Relaxed point defects in MnFeAl (Pnma)

Each is one defect in a periodic cell, named by the atoms that it adds and removes. Nearby atoms may have rearranged, and its site needn't be the most stable one. Unless it was free, the lattice is the bulk crystal's, which may come from another functional.

One Mn vacancy (Al24Fe24Mn23, net moment 132.7 μB), relaxed in r2SCAN:
71
Lattice="-4.905 -4.1664 7.7225 -4.905 -4.1664 -7.7225 9.81 -4.1664 0" pbc="T T T"
Al -0.887 -5.205 -6.511
Mn 0.608 -7.29 -6.399
Mn -1.851 -7.29 -5.195
Mn 3.068 -7.29 -5.189
Al -3.346 -5.191 -5.091
Al 1.583 -5.216 -5.075
Fe -5.596 -5.223 -3.97
Fe -0.681 -5.199 -3.974
Fe 4.212 -5.196 -3.972
Fe -4.23 -7.296 -3.756
Fe 0.674 -7.293 -3.754
Fe 5.558 -7.291 -3.787
Al -1.586 -7.286 -2.656
Al 3.333 -7.302 -2.655
Al -1.58 -3.126 -2.662
Al -6.486 -7.294 -2.647
Mn -3.074 -5.2 -2.552
Mn 1.834 -9.4 -2.494
Mn 1.847 -5.212 -2.528
Mn 6.737 -5.212 -2.546
Mn -0.615 -9.362 -1.344
Mn -5.512 -5.21 -1.323
Mn -0.616 -5.208 -1.336
Mn 4.294 -5.21 -1.333
Mn -0.621 -1.057 -1.342
Al -4.019 -7.293 -1.212
Al 0.878 -7.287 -1.215
Al 5.786 -7.29 -1.203
Al 0.874 -3.131 -1.214
Al 0.801 -11.458 -0.992
Fe -1.81 -11.459 -0.135
Fe -6.654 -7.292 -0.122
Fe -1.76 -7.304 -0.105
Fe 3.135 -7.282 -0.098
Fe -1.765 -3.114 -0.102
Fe 3.131 -3.134 -0.101
Fe -3.104 -9.373 0.115
Fe 1.781 -9.366 0.088
Fe -3.126 -5.207 0.109
Fe 1.765 -5.208 0.108
Fe 6.701 -5.212 0.115
Fe 1.777 -1.051 0.09
Al -0.772 -9.509 1.19
Al -5.791 -5.212 1.217
Al -0.868 -5.208 1.211
Al 4.026 -5.208 1.215
Al -0.778 -0.912 1.195
Mn -4.3 -7.292 1.334
Mn 0.599 -7.316 1.325
Mn 5.512 -7.293 1.347
Mn 0.597 -3.101 1.329
Mn -6.765 -7.292 2.507
Mn -1.834 -7.32 2.504
Mn 3.052 -7.292 2.542
Mn -1.836 -3.101 2.517
Al 1.56 -9.391 2.634
Al 1.562 -5.208 2.641
Al -3.31 -5.21 2.668
Al 6.493 -5.2 2.662
Fe -5.582 -5.214 3.752
Fe -0.687 -5.207 3.757
Fe 4.229 -5.213 3.758
Fe -4.216 -7.291 3.97
Fe 0.67 -7.287 3.963
Fe 5.59 -7.292 3.998
Al -1.591 -7.28 5.066
Al 3.337 -7.298 5.083
Mn -3.075 -5.181 5.237
Mn 1.845 -5.214 5.186
Mn -0.612 -5.207 6.397
Al 0.858 -7.292 6.502

One Fe vacancy (Al24Fe23Mn24, net moment 134 μB), relaxed in r2SCAN:
71
Lattice="-4.905 -4.1664 7.7225 -4.905 -4.1664 -7.7225 9.81 -4.1664 0" pbc="T T T"
Al -0.864 -5.208 -6.507
Mn 0.615 -7.294 -6.397
Mn -1.835 -7.298 -5.189
Mn 3.042 -7.288 -5.192
Al -3.321 -5.216 -5.068
Al 1.577 -5.203 -5.067
Fe -0.688 -5.197 -3.964
Fe -5.569 -5.23 -3.933
Fe 4.247 -5.188 -3.93
Fe -4.214 -7.297 -3.75
Fe 0.682 -7.291 -3.761
Al 3.47 -7.293 -2.678
Al -6.473 -7.301 -2.64
Al -1.562 -7.29 -2.645
Al -1.517 -3.125 -2.628
Mn 1.894 -9.352 -2.528
Mn -3.058 -5.199 -2.534
Mn 1.9 -5.233 -2.532
Mn 6.751 -5.218 -2.535
Mn -0.583 -9.371 -1.319
Mn -5.495 -5.226 -1.307
Mn -0.58 -5.222 -1.328
Mn 4.315 -5.192 -1.305
Mn -0.586 -1.032 -1.312
Al 0.896 -11.449 -1.199
Al -4.013 -7.297 -1.209
Al 0.914 -7.294 -1.22
Al 5.783 -7.292 -1.228
Al 0.897 -3.132 -1.21
Fe -1.761 -11.454 -0.096
Fe -6.659 -7.291 -0.098
Fe -1.756 -7.294 -0.104
Fe 3.158 -7.292 -0.121
Fe -1.772 -3.124 -0.116
Fe 3.146 -3.124 -0.102
Fe -3.114 -9.372 0.115
Fe 1.786 -9.376 0.117
Fe -3.128 -5.21 0.106
Fe 1.788 -5.209 0.109
Fe 6.685 -5.208 0.106
Fe 1.779 -1.04 0.12
Al -0.861 -9.38 1.233
Al -5.771 -5.204 1.222
Al -0.872 -5.207 1.208
Al 4.036 -5.211 1.22
Al -0.871 -1.036 1.232
Mn -4.284 -7.287 1.332
Mn 0.621 -7.284 1.323
Mn 5.527 -7.29 1.338
Mn 0.613 -3.13 1.327
Mn 0.6 -11.458 1.36
Mn -6.729 -7.291 2.544
Mn -1.833 -7.286 2.527
Mn 3.073 -7.282 2.533
Mn -1.837 -3.132 2.525
Al 1.587 -9.365 2.653
Al -3.323 -5.207 2.661
Al 1.579 -5.208 2.653
Al 6.489 -5.214 2.656
Fe -5.59 -5.219 3.763
Fe -0.678 -5.207 3.751
Fe 4.237 -5.209 3.764
Fe -4.192 -7.29 3.973
Fe 0.692 -7.285 3.97
Fe 5.598 -7.292 3.978
Al -1.565 -7.281 5.082
Al 3.347 -7.294 5.082
Mn -3.052 -5.208 5.209
Mn 1.863 -5.208 5.196
Mn -0.595 -5.207 6.397
Al 0.892 -7.285 6.511

One Al vacancy (Al23Fe24Mn24, net moment 137.5 μB), relaxed in r2SCAN:
71
Lattice="-4.905 -4.1664 7.7225 -4.905 -4.1664 -7.7225 9.81 -4.1664 0" pbc="T T T"
Al -0.881 -5.209 -6.513
Mn 0.605 -7.28 -6.377
Mn -1.845 -7.293 -5.19
Mn 3.061 -7.295 -5.198
Al -3.328 -5.211 -5.061
Al 1.584 -5.208 -5.063
Fe -5.572 -5.2 -3.961
Fe -0.672 -5.213 -3.973
Fe 4.244 -5.219 -3.949
Fe -4.222 -7.29 -3.753
Fe 0.687 -7.29 -3.741
Fe 5.599 -7.294 -3.686
Al -6.47 -7.278 -2.651
Al 3.305 -7.294 -2.656
Al -1.572 -3.127 -2.67
Al -1.573 -7.289 -2.647
Mn 1.846 -9.381 -2.525
Mn -3.042 -5.194 -2.503
Mn 1.853 -5.204 -2.521
Mn 6.77 -5.226 -2.498
Mn -0.604 -9.376 -1.323
Mn 4.359 -5.287 -1.327
Mn -0.611 -5.197 -1.329
Mn -5.458 -5.136 -1.332
Mn -0.608 -1.052 -1.329
Al 0.877 -11.464 -1.214
Al -4.034 -7.294 -1.211
Al 0.865 -7.287 -1.204
Al 0.884 -3.123 -1.212
Fe -1.905 -3.121 -0.184
Fe -1.769 -11.452 -0.111
Fe -6.677 -7.287 -0.106
Fe -1.773 -7.297 -0.106
Fe 3.106 -7.292 -0.088
Fe 3.138 -3.13 -0.102
Fe -3.13 -9.375 0.114
Fe 1.765 -9.378 0.112
Fe -3.16 -5.238 0.107
Fe 1.768 -5.203 0.113
Fe 6.654 -5.173 0.114
Fe 1.771 -1.043 0.108
Al -0.875 -9.374 1.222
Mn 5.523 -7.289 1.248
Al -5.783 -5.214 1.213
Al -0.9 -5.192 1.201
Al 4.031 -5.2 1.215
Al -0.895 -1.057 1.204
Mn 0.605 -11.467 1.333
Mn -4.301 -7.301 1.341
Mn 0.596 -7.282 1.339
Mn 0.606 -3.124 1.332
Mn -6.756 -7.294 2.527
Mn -1.845 -7.287 2.542
Mn 3.068 -7.287 2.535
Mn -1.858 -3.124 2.518
Al -3.338 -5.204 2.645
Al 1.58 -9.373 2.665
Al 1.573 -5.207 2.653
Al 6.476 -5.211 2.652
Fe -0.684 -5.206 3.746
Fe -5.583 -5.21 3.755
Fe 4.226 -5.202 3.762
Fe -4.22 -7.293 3.973
Fe 0.682 -7.291 3.972
Fe 5.58 -7.29 3.953
Al -1.561 -7.305 5.085
Al 3.333 -7.293 5.075
Mn -3.052 -5.207 5.187
Mn 1.851 -5.207 5.195
Mn -0.608 -5.206 6.389
Al 0.871 -7.288 6.514
